Relaxed structures from a DFT study of these cases:
- (1-ethyl-1,4-cyclohexadiene)(ethylbenzene)ruthenium adsorbed on bare TiN(100)
- the reaction Ru(PhEt)(Et-chd) → Ru(PhEt)* + Et-chd* (Ru(PhEt)(Et-chd) = (1-ethyl-1,4-cyclohexadiene)(ethylbenzene)ruthenium) on bare TiN(100)

They can include metastable forms and reference structures, such as a clean host or a free molecule. Learned potentials proposed many of the starting structures, and made any amorphous part.

A slab (C16H22N52RuTi52), relaxed in r2SCAN+rVV10 with the first 52 atoms held:
143
Lattice="10.77 0 0 0 10.77 0 0 0 30" pbc="T T F"
N 0 0 6
Ti 2.071 0.414 6
N 4.142 0.828 6
Ti 6.214 1.243 6
N 8.285 1.657 6
Ti 10.356 2.071 6
N 1.657 2.485 6
Ti 3.728 2.9 6
N 5.799 3.314 6
Ti 7.87 3.728 6
N 9.942 4.142 6
Ti 1.243 4.557 6
N 3.314 4.971 6
Ti 5.385 5.385 6
N 7.456 5.799 6
Ti 9.527 6.214 6
N 0.828 6.628 6
Ti 2.9 7.042 6
N 4.971 7.456 6
Ti 7.042 7.87 6
N 9.113 8.285 6
Ti 0.414 8.699 6
N 2.485 9.113 6
Ti 4.557 9.527 6
N 6.628 9.942 6
Ti 8.699 10.356 6
Ti 0 0 8.112
N 2.071 0.414 8.112
Ti 4.142 0.828 8.112
N 6.214 1.243 8.112
Ti 8.285 1.657 8.112
N 10.356 2.071 8.112
Ti 1.657 2.485 8.112
N 3.728 2.9 8.112
Ti 5.799 3.314 8.112
N 7.87 3.728 8.112
Ti 9.942 4.142 8.112
N 1.243 4.557 8.112
Ti 3.314 4.971 8.112
N 5.385 5.385 8.112
Ti 7.456 5.799 8.112
N 9.527 6.214 8.112
Ti 0.828 6.628 8.112
N 2.9 7.042 8.112
Ti 4.971 7.456 8.112
N 7.042 7.87 8.112
Ti 9.113 8.285 8.112
N 0.414 8.699 8.112
Ti 2.485 9.113 8.112
N 4.557 9.527 8.112
Ti 6.628 9.942 8.112
N 8.699 10.356 8.112
Ti 2.07 0.402 10.225
N 4.143 0.828 10.241
Ti 6.22 1.245 10.217
N 8.286 1.655 10.241
Ti 10.35 2.071 10.223
N 1.659 2.485 10.242
Ti 3.736 2.897 10.226
N 5.8 3.314 10.236
Ti 7.866 3.722 10.23
N 9.94 4.142 10.242
Ti 1.246 4.559 10.22
N 3.314 4.974 10.242
Ti 5.383 5.381 10.225
N 7.455 5.798 10.242
Ti 9.529 6.218 10.222
Ti 2.889 7.058 10.232
N 4.969 7.456 10.241
Ti 7.04 7.873 10.219
Ti 4.556 9.53 10.223
N 6.629 9.941 10.243
Ti 8.707 10.351 10.235
N -0.001 0.006 10.261
N 0.826 6.626 10.261
N 9.109 8.281 10.261
Ti 0.41 8.703 10.264
N 2.486 9.116 10.271
Ti 4.154 0.837 12.237
Ti 1.67 2.499 12.233
Ti 5.799 3.308 12.24
Ti 9.933 4.133 12.235
Ti 3.325 4.97 12.235
Ti 7.447 5.786 12.235
Ti 4.974 7.453 12.232
N 0.39 8.704 12.242
Ti 6.639 9.958 12.249
Ti 10.76 0.065 12.301
N 6.211 1.239 12.337
Ti 8.261 1.657 12.263
Ti 0.827 6.577 12.299
Ti 9.075 8.252 12.31
N 8.685 10.365 12.344
N 2.089 0.445 12.353
N 10.359 2.074 12.405
N 3.731 2.899 12.393
N 7.867 3.733 12.383
N 1.245 4.555 12.399
N 5.383 5.384 12.396
N 9.511 6.188 12.36
N 2.921 7.024 12.363
N 7.04 7.866 12.399
Ti 2.494 9.124 12.362
N 4.558 9.528 12.374
Ru 0.554 8.783 14.149
H 3.319 9.231 14.715
H 5.373 8.573 14.76
H 9.052 1.532 15.049
H 0.71 5.587 15.112
H 1.779 0.357 15.215
C 8.001 1.279 15.172
H 7.34 3.325 15.233
H 8.409 9.948 15.198
C 7.045 2.283 15.285
H 7.718 7.848 15.267
C 2.387 9.045 15.253
C 7.632 10.703 15.276
C 5.709 1.935 15.482
H 2.759 6.947 15.541
C 6.301 10.342 15.498
C 5.345 0.599 15.582
H 4.952 2.707 15.579
C 1.537 10.129 15.572
H 9.912 6.161 15.668
C 5.865 8.908 15.686
H 4.308 0.337 15.775
C 0.208 6.136 15.922
C 0.735 7.541 15.98
C 2.237 7.767 16.045
C 6.958 7.918 16.051
H 6.531 6.922 16.184
C 10.683 8.623 16.314
H 5.076 8.891 16.445
H 9.631 8.448 16.504
C 0.549 9.938 16.696
H 10.573 10.736 16.687
H 7.451 8.202 16.983
H 2.631 7.826 17.078
H 0.05 4.36 17.175
C 0.424 5.385 17.239
H 1.485 5.338 17.494
H 1.008 9.936 17.703
H 10.675 5.888 18.058

A slab (C16H22N52RuTi52), relaxed in r2SCAN+rVV10 with the first 52 atoms held:
143
Lattice="10.77 0 0 0 10.77 0 0 0 30" pbc="T T F"
N 0 0 6
Ti 2.071 0.414 6
N 4.142 0.828 6
Ti 6.214 1.243 6
N 8.285 1.657 6
Ti 10.356 2.071 6
N 1.657 2.485 6
Ti 3.728 2.9 6
N 5.799 3.314 6
Ti 7.87 3.728 6
N 9.942 4.142 6
Ti 1.243 4.557 6
N 3.314 4.971 6
Ti 5.385 5.385 6
N 7.456 5.799 6
Ti 9.527 6.214 6
N 0.828 6.628 6
Ti 2.9 7.042 6
N 4.971 7.456 6
Ti 7.042 7.87 6
N 9.113 8.285 6
Ti 0.414 8.699 6
N 2.485 9.113 6
Ti 4.557 9.527 6
N 6.628 9.942 6
Ti 8.699 10.356 6
Ti 0 0 8.112
N 2.071 0.414 8.112
Ti 4.142 0.828 8.112
N 6.214 1.243 8.112
Ti 8.285 1.657 8.112
N 10.356 2.071 8.112
Ti 1.657 2.485 8.112
N 3.728 2.9 8.112
Ti 5.799 3.314 8.112
N 7.87 3.728 8.112
Ti 9.942 4.142 8.112
N 1.243 4.557 8.112
Ti 3.314 4.971 8.112
N 5.385 5.385 8.112
Ti 7.456 5.799 8.112
N 9.527 6.214 8.112
Ti 0.828 6.628 8.112
N 2.9 7.042 8.112
Ti 4.971 7.456 8.112
N 7.042 7.87 8.112
Ti 9.113 8.285 8.112
N 0.414 8.699 8.112
Ti 2.485 9.113 8.112
N 4.557 9.527 8.112
Ti 6.628 9.942 8.112
N 8.699 10.356 8.112
Ti 2.066 0.412 10.234
N 4.141 0.827 10.242
Ti 6.213 1.244 10.224
N 8.286 1.657 10.242
Ti 10.359 2.08 10.222
N 1.658 2.484 10.236
Ti 3.726 2.898 10.226
N 5.799 3.313 10.239
Ti 7.872 3.728 10.225
N 9.94 4.144 10.243
Ti 1.24 4.551 10.221
N 3.313 4.971 10.24
Ti 5.386 5.381 10.223
N 7.457 5.799 10.238
Ti 9.535 6.217 10.228
Ti 2.891 7.046 10.225
N 4.969 7.454 10.239
Ti 7.04 7.869 10.212
Ti 4.56 9.527 10.213
N 6.629 9.943 10.237
Ti 8.704 10.351 10.227
N 10.769 0.003 10.262
N 0.83 6.627 10.27
N 9.112 8.283 10.266
Ti 0.413 8.697 10.255
N 2.487 9.114 10.267
Ti 4.145 0.83 12.234
Ti 8.277 1.66 12.235
Ti 1.665 2.49 12.242
Ti 5.797 3.311 12.234
Ti 3.32 4.971 12.232
Ti 7.45 5.792 12.23
Ti 4.972 7.451 12.231
N 0.413 8.703 12.228
Ti 6.625 9.942 12.232
Ti 10.76 0.036 12.297
Ti 9.939 4.138 12.252
N 9.511 6.195 12.344
Ti 0.836 6.607 12.326
Ti 9.087 8.272 12.313
Ti 2.515 9.114 12.31
N 2.083 0.43 12.366
N 6.214 1.242 12.396
N 10.354 2.064 12.4
N 3.734 2.899 12.388
N 7.867 3.726 12.38
N 1.246 4.565 12.395
N 5.384 5.382 12.395
N 2.92 7.029 12.361
N 7.046 7.866 12.39
N 4.552 9.524 12.403
N 8.678 10.364 12.355
Ru 0.393 8.744 14.181
H 1.253 2.424 14.628
H 7.565 4.577 14.737
H 9.931 5.562 14.718
H 7.44 8.71 14.851
H 8.512 0.269 14.962
H 2.848 3.058 15.106
H 1.323 4.953 15.087
H 0.112 0.77 15.356
C 1.824 2.891 15.444
C 9.566 4.835 15.443
H 2.419 10.587 15.445
H 6.415 9.967 15.56
C 0.258 10.495 15.6
C 8.089 4.817 15.678
C 7.337 9.395 15.698
C 1.566 9.956 15.661
C 9.886 9.682 15.825
C 8.528 10.334 15.801
C 1.155 4.2 15.863
H 7.736 5.828 15.935
H 2.747 8.163 16.015
C 1.751 8.585 15.977
C 10.448 4.083 16.114
C 10.087 8.309 16.124
C 0.622 7.77 16.215
H 1.849 2.161 16.255
H 9.239 7.657 16.282
H 0.744 6.721 16.439
H 7.211 8.792 16.601
H 8.43 0.176 16.706
C 7.671 3.846 16.733
H 1.648 4.558 16.777
H 6.609 3.767 16.944
H 10.378 2.116 16.974
C 10.014 3.13 17.191
C 8.535 3.093 17.408
H 10.526 3.396 18.129
H 8.169 2.409 18.169

A slab (C16H22N52RuTi52), relaxed in r2SCAN+rVV10 with the first 52 atoms held:
143
Lattice="10.77 0 0 0 10.77 0 0 0 30" pbc="T T F"
N 0 0 6
Ti 2.071 0.414 6
N 4.142 0.828 6
Ti 6.214 1.243 6
N 8.285 1.657 6
Ti 10.356 2.071 6
N 1.657 2.485 6
Ti 3.728 2.9 6
N 5.799 3.314 6
Ti 7.87 3.728 6
N 9.942 4.142 6
Ti 1.243 4.557 6
N 3.314 4.971 6
Ti 5.385 5.385 6
N 7.456 5.799 6
Ti 9.527 6.214 6
N 0.828 6.628 6
Ti 2.9 7.042 6
N 4.971 7.456 6
Ti 7.042 7.87 6
N 9.113 8.285 6
Ti 0.414 8.699 6
N 2.485 9.113 6
Ti 4.557 9.527 6
N 6.628 9.942 6
Ti 8.699 10.356 6
Ti 0 0 8.112
N 2.071 0.414 8.112
Ti 4.142 0.828 8.112
N 6.214 1.243 8.112
Ti 8.285 1.657 8.112
N 10.356 2.071 8.112
Ti 1.657 2.485 8.112
N 3.728 2.9 8.112
Ti 5.799 3.314 8.112
N 7.87 3.728 8.112
Ti 9.942 4.142 8.112
N 1.243 4.557 8.112
Ti 3.314 4.971 8.112
N 5.385 5.385 8.112
Ti 7.456 5.799 8.112
N 9.527 6.214 8.112
Ti 0.828 6.628 8.112
N 2.9 7.042 8.112
Ti 4.971 7.456 8.112
N 7.042 7.87 8.112
Ti 9.113 8.285 8.112
N 0.414 8.699 8.112
Ti 2.485 9.113 8.112
N 4.557 9.527 8.112
Ti 6.628 9.942 8.112
N 8.699 10.356 8.112
Ti 2.055 0.393 10.229
N 4.14 0.828 10.241
Ti 6.228 1.237 10.23
N 8.284 1.655 10.244
Ti 10.345 2.057 10.227
N 1.656 2.483 10.24
Ti 3.731 2.898 10.216
N 5.8 3.313 10.237
Ti 7.872 3.719 10.231
N 9.939 4.138 10.244
Ti 1.237 4.555 10.224
N 3.312 4.973 10.237
Ti 5.387 5.388 10.224
N 7.456 5.8 10.241
Ti 9.524 6.22 10.234
N 0.825 6.629 10.243
Ti 2.892 7.059 10.239
N 4.969 7.458 10.236
Ti 7.037 7.882 10.221
Ti 0.411 8.715 10.24
Ti 4.551 9.528 10.228
N 6.629 9.943 10.245
Ti 8.716 10.355 10.225
N 0.002 0.002 10.274
N 9.116 8.285 10.266
N 2.481 9.113 10.262
Ti 4.146 0.837 12.225
Ti 1.666 2.497 12.23
Ti 5.797 3.321 12.227
Ti 9.93 4.139 12.239
Ti 3.318 4.971 12.228
Ti 7.456 5.798 12.236
Ti 0.822 6.581 12.24
Ti 4.974 7.448 12.231
N 2.098 0.451 12.344
N 6.189 1.253 12.338
Ti 8.274 1.634 12.287
Ti 9.098 8.292 12.313
N 0.403 8.652 12.303
Ti 2.499 9.107 12.323
Ti 6.628 9.94 12.273
N 8.666 10.367 12.277
Ti 10.765 0.03 12.427
N 10.365 2.074 12.381
N 3.731 2.903 12.385
N 7.866 3.727 12.403
N 1.244 4.55 12.4
N 5.383 5.385 12.393
N 9.517 6.2 12.388
N 2.902 7.031 12.353
N 7.042 7.861 12.367
N 4.555 9.528 12.39
Ru 0.235 9.295 14.268
H 3.101 8.929 14.414
H 1.769 6.54 14.574
H 6.951 1.658 14.727
H 5.455 8.02 14.668
C 7.639 0.833 14.873
H 0.122 5.065 14.929
H 7.844 7.157 14.924
C 2.175 8.654 14.946
H 6.039 10.133 14.874
C 7.115 10.277 14.96
C 8.969 1.078 15.097
H 9.332 2.1 15.118
C 2.153 7.194 15.372
C 7.921 9.23 15.37
C 9.85 0.024 15.523
H 3.188 6.836 15.5
C 5.878 7.685 15.623
C 7.388 7.85 15.645
C 9.301 9.475 15.675
H 2.092 10.65 15.714
H 5.605 6.637 15.762
C 1.69 9.645 15.853
C 10.659 4.972 15.994
H 10.647 0.359 16.172
H 10.436 3.921 16.195
H 9.759 5.56 16.191
H 5.39 8.274 16.403
H 9.754 8.778 16.381
C 1.4 6.897 16.634
H 7.775 7.533 16.621
H 1.933 4.83 16.658
C 1.054 5.454 16.866
C 1.361 9.305 17.285
C 1.072 7.856 17.503
H 0.514 9.903 17.651
H 0.802 5.305 17.919
H 2.199 9.61 17.932
H 0.568 7.581 18.427
